Relaxed crystal structures

Ba2SrIn2O6 (I4/mmm), relaxed in r2SCAN:
{"group": "I4/mmm", "cell": {"a": 4.164, "c": 21.046}, "sites": [["Ba", "4e", 0, 0, 0.1814], ["Sr", "2a", 0, 0, 0], ["In", "4e", 0, 0, 0.4033], ["O", "4e", 0, 0, 0.3038], ["O", "8g", 0, 0.5, 0.0775]]}

Mg3InGaO6 (R3m), relaxed in HSEsol:
{"group": "R3m", "cell": {"a": 3.295, "c": 40.322}, "sites": [["Mg", "3a", 0, 0, 0], ["Mg", "3a", 0, 0, 0.121], ["Mg", "3a", 0, 0, 0.5172], ["In", "3a", 0, 0, 0.2585], ["Ga", "3a", 0, 0, 0.3942], ["O", "3a", 0, 0, 0.0613], ["O", "3a", 0, 0, 0.1695], ["O", "3a", 0, 0, 0.3468], ["O", "3a", 0, 0, 0.4419], ["O", "3a", 0, 0, 0.5657], ["O", "3a", 0, 0, 0.9519]]}

K2PbIn2O6 (Cmcm), relaxed in r2SCAN:
{"group": "Cmcm", "cell": {"a": 9.867, "b": 5.706, "c": 12.566}, "sites": [["K", "8g", 0.331, 0.6694, 0.25], ["Pb", "4a", 0, 0, 0], ["In", "8e", 0.3347, 0, 0], ["O", "8f", 0, 0.3297, 0.089], ["O", "16h", 0.3313, 0.3357, 0.0893]]}

Na2PbIn2O6 (C2/m), relaxed in r2SCAN:
{"group": "C2/m", "cell": {"a": 5.664, "b": 9.788, "c": 5.843, "beta": 108.79}, "sites": [["Na", "4g", 0, 0.1711, 0], ["Pb", "2c", 0, 0, 0.5], ["In", "4h", 0, 0.3354, 0.5], ["O", "4i", 0.258, 0, 0.2963], ["O", "8j", 0.2304, 0.1708, 0.7057]]}
